Relaxed crystal structures

Sc3SiSe2 (C2/c), relaxed in r2SCAN+rVV10:
{"group": "C2/c", "cell": {"a": 6.718, "b": 11.55, "c": 6.665, "beta": 109.69}, "sites": [["Sc", "4c", 0.25, 0.25, 0], ["Sc", "8f", 0.2337, 0.0781, 0.4993], ["Si", "4e", 0, 0.9133, 0.25], ["Se", "4e", 0, 0.2538, 0.25], ["Se", "4e", 0, 0.5826, 0.25]]}

La3SiTe2 (C2/c), relaxed in r2SCAN+rVV10:
{"group": "C2/c", "cell": {"a": 7.914, "b": 13.544, "c": 7.783, "beta": 109.59}, "sites": [["La", "4c", 0.25, 0.25, 0], ["La", "8f", 0.2233, 0.0752, 0.4973], ["Si", "4e", 0, 0.9123, 0.25], ["Te", "4e", 0, 0.257, 0.25], ["Te", "4e", 0, 0.5821, 0.25]]}

La3SiTe2 (I4/mmm), relaxed in r2SCAN+rVV10:
{"group": "I4/mmm", "cell": {"a": 4.52, "c": 19.269}, "sites": [["La", "2a", 0, 0, 0], ["La", "4e", 0, 0, 0.3459], ["Si", "2b", 0, 0, 0.5], ["Te", "4e", 0, 0, 0.1712]]}

La3GeTe2 (I4/mmm), relaxed in r2SCAN+rVV10:
{"group": "I4/mmm", "cell": {"a": 4.526, "c": 19.268}, "sites": [["La", "2a", 0, 0, 0], ["La", "4e", 0, 0, 0.345], ["Ge", "2b", 0, 0, 0.5], ["Te", "4e", 0, 0, 0.1709]]}

La3GeTe2 (I4/mmm), relaxed in r2SCAN:
{"group": "I4/mmm", "cell": {"a": 4.547, "c": 19.373}, "sites": [["La", "2a", 0, 0, 0], ["La", "4e", 0, 0, 0.3456], ["Ge", "2b", 0, 0, 0.5], ["Te", "4e", 0, 0, 0.1707]]}

Ac3GeTe2 (I4/mmm), relaxed in r2SCAN+rVV10:
{"group": "I4/mmm", "cell": {"a": 4.685, "c": 20.008}, "sites": [["Ac", "2a", 0, 0, 0], ["Ac", "4e", 0, 0, 0.3454], ["Ge", "2b", 0, 0, 0.5], ["Te", "4e", 0, 0, 0.172]]}

La3CS2 (I4/mmm), relaxed in r2SCAN+rVV10:
{"group": "I4/mmm", "cell": {"a": 4.102, "c": 17.22}, "sites": [["La", "2a", 0, 0, 0], ["La", "4e", 0, 0, 0.3491], ["C", "2b", 0, 0, 0.5], ["S", "4e", 0, 0, 0.1697]]}

Y3SiTe2 (I4/mmm), relaxed in r2SCAN+rVV10:
{"group": "I4/mmm", "cell": {"a": 4.258, "c": 18.431}, "sites": [["Y", "2a", 0, 0, 0], ["Y", "4e", 0, 0, 0.3506], ["Si", "2b", 0, 0, 0.5], ["Te", "4e", 0, 0, 0.1732]]}

Y3GeTe2 (I4/mmm), relaxed in r2SCAN:
{"group": "I4/mmm", "cell": {"a": 4.284, "c": 18.529}, "sites": [["Y", "2a", 0, 0, 0], ["Y", "4e", 0, 0, 0.3503], ["Ge", "2b", 0, 0, 0.5], ["Te", "4e", 0, 0, 0.1727]]}

Y3SiTe2 (C2/m), relaxed in r2SCAN+rVV10:
{"group": "C2/m", "cell": {"a": 54.845, "b": 4.261, "c": 8.588, "beta": 94.47}, "sites": [["Y", "4i", 0.5051, 0, 0.2527], ["Y", "4i", 0.0561, 0, 0.0541], ["Y", "4i", 0.0561, 0, 0.5023], ["Y", "4i", 0.6111, 0, 0.3056], ["Y", "4i", 0.6143, 0, 0.8071], ["Y", "4i", 0.1665, 0, 0.0849], ["Y", "4i", 0.1666, 0, 0.582], ["Y", "4i", 0.7149, 0, 0.358], ["Y", "4i", 0.7158, 0, 0.8579], ["Si", "4i", 0.5568, 0, 0.2785], ["Si", "4i", 0.6647, 0, 0.3325], ["Si", "4i", 0.6657, 0, 0.8328], ["Te", "2a", 0, 0, 0], ["Te", "2c", 0, 0, 0.5], ["Te", "4i", 0.5546, 0, 0.7774], ["Te", "4i", 0.111, 0, 0.0537], ["Te", "4i", 0.111, 0, 0.5573], ["Te", "4i", 0.2244, 0, 0.1129], ["Te", "4i", 0.2247, 0, 0.6121]]}

La3GeTe2 (Fddd), relaxed in r2SCAN+rVV10:
{"group": "Fddd", "origin": 2, "cell": {"a": 9.099, "b": 12.813, "c": 27.078}, "sites": [["La", "16e", 0.3533, 0.125, 0.125], ["La", "32h", 0.1148, 0.365, 0.2122], ["Ge", "16g", 0.125, 0.125, 0.0414], ["Te", "16g", 0.125, 0.125, 0.3774], ["Te", "16g", 0.125, 0.125, 0.5441]]}

La3GeTe2 (C2/m), relaxed in r2SCAN+rVV10:
{"group": "C2/m", "cell": {"a": 7.826, "b": 13.552, "c": 7.887, "beta": 109.27}, "sites": [["La", "4i", 0.2266, 0, 0.2286], ["La", "8j", 0.2523, 0.3253, 0.2319], ["Ge", "4g", 0, 0.1676, 0], ["Te", "2b", 0, 0.5, 0], ["Te", "2c", 0, 0, 0.5], ["Te", "4h", 0, 0.339, 0.5]]}
